Relaxed structures: P6/mmm NdGa2(10-12) on F-43m CdSe(100)

2 cells of NdGa2(10-12) on 4 of CdSe(100), with [1-210] along [01-1]; the film is strained by +2.1% and +1.7% in the plane and −1.3% along its normal. The learned potential PET-MAD placed the film on the substrate, for up to three pairs of terminations. DFT then relaxed up to 6 Å on each side of the interface, with the rest of the substrate held and the rest of the film rigid, and the same atoms of each slab alone.

The interface (32 Cd, 28 Ga, 14 Nd and 32 Se atoms), relaxed in r2SCAN+rVV10:
106
Lattice="0 8.6421 0 -8.6421 0 0 0 0 50.4" pbc="T T F"
Cd -4.329 4.314 7.533
Cd -0.008 8.635 7.533
Se -2.452 -0.001 7.651
Se -6.773 4.32 7.651
Se -1.885 4.318 7.651
Se -6.206 8.639 7.651
Cd -6.486 2.158 9.208
Cd -2.165 2.159 9.211
Cd -6.486 6.48 9.211
Cd -2.165 6.479 9.208
Se -0.004 2.148 10.758
Se -4.327 2.174 10.759
Se -4.325 6.469 10.758
Se -0.006 6.495 10.759
Cd -4.321 0 12.275
Cd 0 0 12.275
Cd -4.321 4.321 12.275
Cd 0 4.321 12.275
Se -6.482 0 13.803
Se -2.16 0 13.803
Se -6.482 4.321 13.803
Se -2.16 4.321 13.803
Cd -6.482 2.16 15.331
Cd -2.16 2.16 15.331
Cd -6.482 6.482 15.331
Cd -2.16 6.482 15.331
Se -4.321 2.16 16.858
Se 0 2.16 16.858
Se -4.321 6.482 16.858
Se 0 6.482 16.858
Cd -4.321 0 18.386
Cd 0 0 18.386
Cd -4.321 4.321 18.386
Cd 0 4.321 18.386
Se -6.482 0 19.914
Se -2.16 0 19.914
Se -6.482 4.321 19.914
Se -2.16 4.321 19.914
Cd -6.482 2.16 21.442
Cd -2.16 2.16 21.442
Cd -6.482 6.482 21.442
Cd -2.16 6.482 21.442
Se -4.321 2.16 22.969
Se 0 2.16 22.969
Se -4.321 6.482 22.969
Se 0 6.482 22.969
Cd -4.321 0 24.497
Cd 0 0 24.497
Cd -4.321 4.321 24.497
Cd 0 4.321 24.497
Se -6.488 0.296 25.977
Se -6.488 4.617 25.977
Se -2.172 4.054 26.074
Se -2.172 8.375 26.074
Cd -2.629 1.875 27.517
Cd -2.628 6.196 27.517
Cd -6.849 2.461 27.572
Cd -6.85 6.782 27.572
Se -4.708 1.64 29.148
Se -4.708 5.961 29.147
Cd -8.103 3.753 29.609
Cd -8.104 8.073 29.609
Se -1.331 1.524 29.991
Se -1.331 5.845 29.991
Nd -3.383 3.76 30.748
Nd -3.382 8.081 30.748
Ga -6.75 3.761 31.907
Ga -6.75 8.082 31.907
Ga -5.523 1.599 32.276
Ga -5.523 5.92 32.276
Nd -0.094 1.596 32.636
Nd -0.094 5.917 32.636
Ga -3.328 1.603 33.372
Ga -3.328 5.924 33.372
Ga -2.17 3.761 33.838
Ga -2.17 8.083 33.838
Nd -5.352 3.76 34.626
Nd -5.352 8.081 34.626
Ga -8.618 3.761 35.057
Ga -8.618 8.082 35.056
Ga -7.676 1.601 35.896
Ga -7.676 5.922 35.896
Nd -2.201 1.602 36.36
Nd -2.201 5.923 36.36
Ga -5.448 1.602 36.97
Ga -5.448 5.923 36.97
Ga -4.379 3.762 37.578
Ga -4.379 8.083 37.578
Nd -7.688 3.758 38.242
Nd -7.688 8.079 38.242
Ga -2.226 3.766 38.9
Ga -2.226 8.087 38.9
Ga -1.263 1.605 39.761
Ga -1.263 5.926 39.761
Nd -4.478 1.6 40.029
Nd -4.478 5.921 40.029
Ga -7.552 1.605 40.649
Ga -7.552 5.926 40.649
Ga -6.431 3.766 41.242
Ga -6.431 8.087 41.242
Nd -1 3.765 42.069
Nd -1 8.086 42.069
Ga -4.086 3.768 42.22
Ga -4.086 8.089 42.22
Ga -2.911 1.607 42.75
Ga -2.911 5.928 42.75

The strained slab of P6/mmm NdGa2(10-12) alone (28 Ga and 14 Nd atoms), relaxed in r2SCAN+rVV10:
42
Lattice="0 8.6421 0 -8.6421 0 0 0 0 25.6" pbc="T T F"
Nd -3.482 3.773 7.03
Nd -3.482 8.094 7.03
Ga -6.823 3.773 7.611
Ga -6.822 8.094 7.61
Ga -5.509 1.612 7.766
Ga -5.509 5.933 7.765
Nd -0.072 1.612 8.642
Nd -0.072 5.933 8.642
Ga -3.324 1.612 9.185
Ga -3.324 5.933 9.185
Ga -2.215 3.773 9.839
Ga -2.215 8.094 9.838
Nd -5.446 3.773 10.502
Nd -5.447 8.094 10.502
Ga -0.012 3.772 11.003
Ga -0.013 8.093 11.005
Ga -7.678 1.611 11.75
Ga -7.678 5.932 11.75
Nd -2.245 1.613 12.289
Nd -2.245 5.934 12.289
Ga -5.492 1.613 12.899
Ga -5.492 5.934 12.899
Ga -4.423 3.773 13.507
Ga -4.423 8.095 13.507
Nd -7.732 3.769 14.172
Nd -7.732 8.09 14.172
Ga -2.27 3.777 14.83
Ga -2.27 8.098 14.83
Ga -1.307 1.616 15.691
Ga -1.307 5.937 15.691
Nd -4.522 1.611 15.958
Nd -4.522 5.932 15.958
Ga -7.596 1.617 16.578
Ga -7.596 5.938 16.578
Ga -6.475 3.777 17.171
Ga -6.475 8.098 17.171
Nd -1.044 3.776 17.998
Nd -1.044 8.098 17.998
Ga -4.13 3.779 18.149
Ga -4.13 8.1 18.149
Ga -2.955 1.618 18.679
Ga -2.955 5.939 18.679

The interface (32 Cd, 28 Ga, 14 Nd and 32 Se atoms), relaxed in r2SCAN+rVV10:
106
Lattice="0 8.6421 0 -8.6421 0 0 0 0 50.4" pbc="T T F"
Se -6.499 4.314 6.752
Se -2.178 8.635 6.752
Cd -2.158 1.644 8.626
Cd -6.486 2.676 8.636
Cd -6.479 5.965 8.626
Cd -2.165 6.997 8.636
Se -4.322 2.162 10.083
Se -0.007 2.163 10.089
Se -4.329 6.485 10.089
Se -0.001 6.483 10.083
Cd -8.619 0.001 11.63
Cd -4.342 0.005 11.632
Cd -4.298 4.322 11.63
Cd -0.021 4.327 11.632
Se -6.482 0 13.151
Se -2.16 0 13.151
Se -6.482 4.321 13.151
Se -2.16 4.321 13.151
Cd -6.482 2.16 14.678
Cd -2.16 2.16 14.678
Cd -6.482 6.482 14.678
Cd -2.16 6.482 14.678
Se -4.321 2.16 16.206
Se 0 2.16 16.206
Se -4.321 6.482 16.206
Se 0 6.482 16.206
Cd -4.321 0 17.734
Cd 0 0 17.734
Cd -4.321 4.321 17.734
Cd 0 4.321 17.734
Se -6.482 0 19.262
Se -2.16 0 19.262
Se -6.482 4.321 19.262
Se -2.16 4.321 19.262
Cd -6.482 2.16 20.789
Cd -2.16 2.16 20.789
Cd -6.482 6.482 20.789
Cd -2.16 6.482 20.789
Se -4.321 2.16 22.317
Se 0 2.16 22.317
Se -4.321 6.482 22.317
Se 0 6.482 22.317
Cd -4.321 0 23.845
Cd 0 0 23.845
Cd -4.321 4.321 23.845
Cd 0 4.321 23.845
Se -6.482 0 25.372
Se -2.16 0 25.372
Se -6.482 4.321 25.372
Se -2.16 4.321 25.372
Cd -6.629 2.123 26.846
Cd -2.15 2.197 26.846
Cd -2.053 6.429 26.974
Cd -6.445 6.534 26.988
Se -4.411 2.51 28.182
Se -0.091 1.875 28.436
Se -8.556 6.341 28.552
Se -4.206 6.525 28.567
Cd -3.899 0.519 29.723
Cd -5.341 4.195 30.029
Cd -0.958 8.495 29.967
Cd -7.925 2.994 30.689
Se -6.408 8.354 30.661
Se -1.696 4.426 30.873
Nd -7.975 6.146 31.59
Nd -3.558 6.492 31.57
Ga -3.492 1.154 32.342
Ga -7.853 1.006 32.538
Ga -1.36 8.405 32.783
Ga -5.648 8.518 33.081
Nd -5.718 3.098 33.374
Nd -1.398 3.106 33.42
Ga -5.707 6.222 34.011
Ga -1.371 6.377 34.225
Ga -7.865 5.142 34.604
Ga -3.536 5.199 34.611
Nd -7.861 8.41 35.345
Nd -3.476 8.45 35.251
Ga -7.841 3.004 35.846
Ga -3.524 3.055 35.871
Ga -5.672 1.995 36.532
Ga -1.368 2.004 36.54
Nd -5.685 5.222 37.105
Nd -1.364 5.222 37.105
Ga -5.685 8.469 37.715
Ga -1.363 8.469 37.715
Ga -7.845 7.4 38.323
Ga -3.524 7.4 38.323
Nd -7.841 2.067 38.987
Nd -3.52 2.067 38.987
Ga -7.849 5.247 39.645
Ga -3.528 5.247 39.645
Ga -5.687 4.284 40.506
Ga -1.366 4.284 40.506
Nd -5.683 7.5 40.774
Nd -1.362 7.5 40.774
Ga -5.688 1.931 41.394
Ga -1.367 1.931 41.394
Ga -7.849 0.81 41.987
Ga -3.527 0.81 41.987
Nd -7.848 4.021 42.814
Nd -3.527 4.021 42.814
Ga -7.851 7.108 42.965
Ga -3.53 7.108 42.965
Ga -5.69 5.932 43.495
Ga -1.369 5.932 43.495

The interface (32 Cd, 28 Ga, 14 Nd and 32 Se atoms), relaxed in r2SCAN+rVV10:
106
Lattice="0 8.6421 0 -8.6421 0 0 0 0 51.2" pbc="T T F"
Se -6.499 4.314 6.803
Se -2.178 8.635 6.803
Cd -2.158 1.644 8.677
Cd -6.486 2.676 8.687
Cd -6.479 5.965 8.677
Cd -2.165 6.997 8.687
Se -4.322 2.162 10.134
Se -0.007 2.163 10.14
Se -4.329 6.485 10.14
Se -0.001 6.483 10.134
Cd -8.619 0.001 11.681
Cd -4.342 0.005 11.683
Cd -4.298 4.322 11.681
Cd -0.021 4.327 11.683
Se -6.482 0 13.202
Se -2.16 0 13.202
Se -6.482 4.321 13.202
Se -2.16 4.321 13.202
Cd -6.482 2.16 14.729
Cd -2.16 2.16 14.729
Cd -6.482 6.482 14.729
Cd -2.16 6.482 14.729
Se -4.321 2.16 16.257
Se 0 2.16 16.257
Se -4.321 6.482 16.257
Se 0 6.482 16.257
Cd -4.321 0 17.785
Cd 0 0 17.785
Cd -4.321 4.321 17.785
Cd 0 4.321 17.785
Se -6.482 0 19.312
Se -2.16 0 19.312
Se -6.482 4.321 19.312
Se -2.16 4.321 19.312
Cd -6.482 2.16 20.84
Cd -2.16 2.16 20.84
Cd -6.482 6.482 20.84
Cd -2.16 6.482 20.84
Se -4.321 2.16 22.368
Se 0 2.16 22.368
Se -4.321 6.482 22.368
Se 0 6.482 22.368
Cd -4.321 0 23.896
Cd 0 0 23.896
Cd -4.321 4.321 23.896
Cd 0 4.321 23.896
Se -6.482 0 25.423
Se -2.16 0 25.423
Se -6.482 4.321 25.423
Se -2.16 4.321 25.423
Cd -6.479 2.156 26.907
Cd -2.158 2.156 26.907
Cd -6.48 6.5 26.995
Cd -2.159 6.5 26.995
Se -8.64 2.012 28.368
Se -4.319 2.013 28.368
Se -8.641 6.61 28.594
Se -4.319 6.61 28.594
Cd -8.64 4.253 29.668
Cd -4.319 4.253 29.668
Cd -4.312 0.106 30.313
Cd 0 0.105 30.313
Se -6.479 3.727 31.314
Se -2.158 3.728 31.314
Ga -6.479 1.133 31.833
Ga -2.158 1.135 31.838
Ga -8.638 0.637 33.019
Ga -4.319 0.637 33.019
Nd -8.64 3.716 33.383
Nd -4.319 3.716 33.383
Ga -8.64 7.014 34.075
Ga -4.318 7.014 34.074
Ga -6.479 5.976 34.711
Ga -2.158 5.975 34.71
Nd -6.479 0.459 35.226
Nd -2.158 0.46 35.226
Ga -6.48 3.752 35.811
Ga -2.159 3.751 35.811
Ga -8.64 2.662 36.412
Ga -4.319 2.662 36.412
Nd -4.32 5.872 37.103
Nd 0.001 5.872 37.103
Ga -8.639 0.521 37.649
Ga -4.317 0.521 37.649
Ga -6.478 8.094 38.257
Ga -2.157 8.094 38.257
Nd -6.478 2.699 38.866
Nd -2.157 2.699 38.866
Ga -6.485 5.963 39.561
Ga -2.164 5.963 39.561
Ga -4.325 4.915 40.21
Ga -0.004 4.915 40.21
Nd -8.638 8.14 40.699
Nd -4.317 8.14 40.699
Ga -4.325 2.744 41.423
Ga -0.004 2.744 41.423
Ga -6.486 1.644 42.072
Ga -2.165 1.644 42.072
Nd -6.484 4.89 42.672
Nd -2.163 4.89 42.672
Ga -6.486 8.112 43.464
Ga -2.165 8.112 43.464
Ga -4.324 6.809 43.655
Ga -0.003 6.809 43.655
Nd -4.331 1.498 44.247
Nd -0.01 1.498 44.247

The strained slab of P6/mmm NdGa2(10-12) alone (28 Ga and 14 Nd atoms), relaxed in r2SCAN+rVV10:
42
Lattice="0 8.6421 0 -8.6421 0 0 0 0 25.6" pbc="T T F"
Ga -6.485 2.137 6.971
Ga -2.164 2.137 6.971
Ga -4.325 0.931 7.569
Ga -0.004 0.931 7.569
Nd -4.325 3.969 7.795
Nd -0.004 3.969 7.795
Ga -4.325 7.18 8.478
Ga -0.004 7.18 8.478
Ga -6.486 6.082 9.087
Ga -2.165 6.082 9.087
Nd -6.485 0.52 9.7
Nd -2.164 0.52 9.7
Ga -6.486 3.821 10.14
Ga -2.165 3.821 10.14
Ga -4.325 2.795 10.886
Ga -0.004 2.795 10.886
Nd -4.326 5.955 11.507
Nd -0.005 5.955 11.507
Ga -4.324 0.603 12.074
Ga -0.003 0.603 12.074
Ga -6.485 8.175 12.682
Ga -2.164 8.175 12.682
Nd -6.485 2.78 13.291
Nd -2.164 2.78 13.291
Ga -6.492 6.045 13.986
Ga -2.171 6.045 13.986
Ga -4.332 4.996 14.635
Ga -0.011 4.996 14.635
Nd -4.324 8.222 15.124
Nd -0.003 8.222 15.124
Ga -4.332 2.826 15.848
Ga -0.011 2.826 15.848
Ga -6.493 1.726 16.497
Ga -2.172 1.726 16.497
Nd -6.491 4.971 17.097
Nd -2.17 4.971 17.097
Ga -6.493 8.193 17.889
Ga -2.172 8.193 17.889
Ga -4.331 6.89 18.08
Ga -0.01 6.89 18.08
Nd -4.337 1.58 18.672
Nd -0.016 1.58 18.672
